Relaxed crystal structures

SrC2 (C2/c), relaxed in r2SCAN+rVV10:
{"group": "C2/c", "cell": {"a": 7.003, "b": 4.434, "c": 7.66, "beta": 106.9}, "sites": [["Sr", "4e", 0, 0.1775, 0.25], ["C", "8f", 0.2803, 0.145, 0.0558]]}

Sr2C3 (C2/m), relaxed in r2SCAN+rVV10:
{"group": "C2/m", "cell": {"a": 5.743, "b": 5.619, "c": 5.51, "beta": 104.92}, "sites": [["Sr", "4i", 0.6847, 0, 0.2774], ["C", "2a", 0, 0, 0], ["C", "4i", 0.1744, 0, 0.2138]]}

SrI2 (P-3m1), relaxed in r2SCAN+rVV10:
{"group": "P-3m1", "cell": {"a": 4.744, "c": 6.966}, "sites": [["Sr", "1a", 0, 0, 0], ["I", "2d", "1/3", "2/3", 0.2595]]}

Sr5B2C4 (P4/m), relaxed in r2SCAN+rVV10:
{"group": "P4/m", "cell": {"a": 7.657, "c": 3.836}, "sites": [["Sr", "1a", 0, 0, 0], ["Sr", "4k", 0.2057, 0.3374, 0.5], ["B", "2e", 0, 0.5, 0], ["C", "4j", 0.343, 0.1044, 0]]}

SrSi2 (P63mc), relaxed in r2SCAN+rVV10:
{"group": "P6_3mc", "cell": {"a": 6.491, "c": 8.487}, "sites": [["Sr", "2a", 0, 0, 0.44], ["Sr", "2b", "1/3", "2/3", 0.7921], ["Si", "2b", "1/3", "2/3", 0.4119], ["Si", "6c", 0.211, 0.789, 0.1793]]}

SrC2 (C2/c), relaxed in r2SCANh:
{"group": "C2/c", "cell": {"a": 7.042, "b": 4.461, "c": 7.693, "beta": 107.26}, "sites": [["Sr", "4e", 0, 0.1801, 0.25], ["C", "8f", 0.2786, 0.1454, 0.0554]]}

SrC2 (C2/m), relaxed in r2SCAN+rVV10:
{"group": "C2/m", "cell": {"a": 7.589, "b": 4.07, "c": 7.78, "beta": 107.71}, "sites": [["Sr", "4i", 0.2046, 0, 0.2472], ["C", "4i", 0.456, 0, 0.0562], ["C", "4i", 0.924, 0, 0.439]]}

SrC2 (Pa-3), relaxed in r2SCAN+rVV10:
{"group": "Pa-3", "cell": {"a": 6.139}, "sites": [["Sr", "4a", 0, 0, 0], ["C", "8c", 0.4412, 0.4412, 0.4412]]}

SrC2 (Cmce), relaxed in r2SCAN+rVV10:
{"group": "Cmce", "cell": {"a": 5.757, "b": 6.776, "c": 5.783}, "sites": [["Sr", "4a", 0, 0, 0], ["C", "8f", 0, 0.0917, 0.4859]]}
